Relaxed structures: Hf3Ti7Ga3Sb3

One point defect at a time was put into Hf3Ti7Ga3Sb3: Hf-on-Ga antisite; Ti-on-Sb antisite; Ga-on-Sb antisite. The perfect cell has 32 atoms. Its lattice was held, and the atoms relaxed.

A neutral Hf-on-Ga antisite in Hf3Ti7Ga3Sb3 (P-62m), 32-atom cell, relaxed in r2SCAN:
{"group": "Amm2", "cell": {"a": 10.694, "b": 13.793, "c": 7.964}, "sites": [["Ga", "2b", 0.5, 0, 0.3847], ["Ga", "4d", 0, 0.1941, 0.8072], ["Ga", "4e", 0.5, 0.1927, 0.807], ["Hf", "2a", 0, 0, 0.4017], ["Hf", "4c", 0.2527, 0, 0.2262], ["Hf", "8f", 0.2529, 0.1174, 0.8809], ["Sb", "4c", 0.2405, 0, 0.5908], ["Sb", "8f", 0.2533, 0.2025, 0.2018], ["Ti", "2a", 0, 0, 0.7739], ["Ti", "2b", 0.5, 0, 0.7358], ["Ti", "4d", 0, 0.1248, 0.1255], ["Ti", "4e", 0.5, 0.128, 0.1267], ["Ti", "8f", 0.1211, 0.1712, 0.5011], ["Ti", "8f", 0.3816, 0.1655, 0.5005]]}

A neutral Hf-on-Ga antisite in Hf3Ti7Ga3Sb3 (P-62m), 32-atom cell, relaxed in PBEsol:
{"group": "Amm2", "cell": {"a": 10.595, "b": 13.697, "c": 7.908}, "sites": [["Ga", "2b", 0.5, 0, 0.3858], ["Ga", "4d", 0, 0.1944, 0.8067], ["Ga", "4e", 0.5, 0.1929, 0.8068], ["Hf", "2a", 0, 0, 0.4022], ["Hf", "4c", 0.253, 0, 0.2252], ["Hf", "8f", 0.2523, 0.1166, 0.8815], ["Sb", "4c", 0.2421, 0, 0.5902], ["Sb", "8f", 0.253, 0.2031, 0.202], ["Ti", "2a", 0, 0, 0.7761], ["Ti", "2b", 0.5, 0, 0.7378], ["Ti", "4d", 0, 0.1254, 0.1253], ["Ti", "4e", 0.5, 0.1279, 0.1267], ["Ti", "8f", 0.121, 0.1705, 0.5004], ["Ti", "8f", 0.3818, 0.1656, 0.5001]]}

A neutral Ti-on-Sb antisite in Hf3Ti7Ga3Sb3 (P-62m), 32-atom cell, relaxed in r2SCAN:
{"group": "Amm2", "cell": {"a": 10.694, "b": 13.793, "c": 7.964}, "sites": [["Ga", "4c", 0.2403, 0, 0.3915], ["Ga", "8f", 0.2512, 0.1937, 0.8097], ["Hf", "2a", 0, 0, 0.2255], ["Hf", "2b", 0.5, 0, 0.2423], ["Hf", "4d", 0, 0.1118, 0.8686], ["Hf", "4e", 0.5, 0.1171, 0.888], ["Sb", "2b", 0.5, 0, 0.6009], ["Sb", "4d", 0, 0.2021, 0.1953], ["Sb", "4e", 0.5, 0.2031, 0.2059], ["Ti", "2a", 0, 0, 0.5816], ["Ti", "4c", 0.2431, 0, 0.7501], ["Ti", "8f", 0.1289, 0.1639, 0.4987], ["Ti", "8f", 0.2527, 0.1274, 0.1273], ["Ti", "8f", 0.3703, 0.1661, 0.502]]}

A neutral Ti-on-Sb antisite in Hf3Ti7Ga3Sb3 (P-62m), 32-atom cell, relaxed in PBEsol:
{"group": "Amm2", "cell": {"a": 10.595, "b": 13.697, "c": 7.908}, "sites": [["Ga", "4c", 0.2409, 0, 0.3915], ["Ga", "8f", 0.2507, 0.1939, 0.8097], ["Hf", "2a", 0, 0, 0.2215], ["Hf", "2b", 0.5, 0, 0.2405], ["Hf", "4d", 0, 0.1112, 0.8692], ["Hf", "4e", 0.5, 0.1165, 0.8885], ["Sb", "2b", 0.5, 0, 0.5994], ["Sb", "4d", 0, 0.2026, 0.1961], ["Sb", "4e", 0.5, 0.2036, 0.2062], ["Ti", "2a", 0, 0, 0.579], ["Ti", "4c", 0.2437, 0, 0.7499], ["Ti", "8f", 0.1286, 0.1635, 0.4996], ["Ti", "8f", 0.2525, 0.1272, 0.1278], ["Ti", "8f", 0.3696, 0.1662, 0.5021]]}

A neutral Ga-on-Sb antisite in Hf3Ti7Ga3Sb3 (P-62m), 32-atom cell, relaxed in r2SCAN:
{"group": "Amm2", "cell": {"a": 10.694, "b": 13.793, "c": 7.964}, "sites": [["Ga", "2a", 0, 0, 0.597], ["Ga", "4c", 0.2494, 0, 0.3869], ["Ga", "8f", 0.2491, 0.1929, 0.8079], ["Hf", "2a", 0, 0, 0.2457], ["Hf", "2b", 0.5, 0, 0.2363], ["Hf", "4d", 0, 0.1143, 0.8745], ["Hf", "4e", 0.5, 0.1174, 0.8842], ["Sb", "2b", 0.5, 0, 0.5967], ["Sb", "4d", 0, 0.2014, 0.1983], ["Sb", "4e", 0.5, 0.2027, 0.2034], ["Ti", "4c", 0.2448, 0, 0.7418], ["Ti", "8f", 0.1284, 0.1623, 0.5006], ["Ti", "8f", 0.2516, 0.1265, 0.1276], ["Ti", "8f", 0.3696, 0.1669, 0.5004]]}

A neutral Ga-on-Sb antisite in Hf3Ti7Ga3Sb3 (P-62m), 32-atom cell, relaxed in PBEsol:
{"group": "Amm2", "cell": {"a": 10.595, "b": 13.697, "c": 7.908}, "sites": [["Ga", "2a", 0, 0, 0.596], ["Ga", "4c", 0.2493, 0, 0.3875], ["Ga", "8f", 0.2491, 0.1933, 0.8077], ["Hf", "2a", 0, 0, 0.2436], ["Hf", "2b", 0.5, 0, 0.235], ["Hf", "4d", 0, 0.1138, 0.8754], ["Hf", "4e", 0.5, 0.1167, 0.8848], ["Sb", "2b", 0.5, 0, 0.5957], ["Sb", "4d", 0, 0.2018, 0.199], ["Sb", "4e", 0.5, 0.2032, 0.2039], ["Ti", "4c", 0.2451, 0, 0.7418], ["Ti", "8f", 0.1283, 0.1624, 0.5008], ["Ti", "8f", 0.2516, 0.1264, 0.1275], ["Ti", "8f", 0.3694, 0.1669, 0.5004]]}
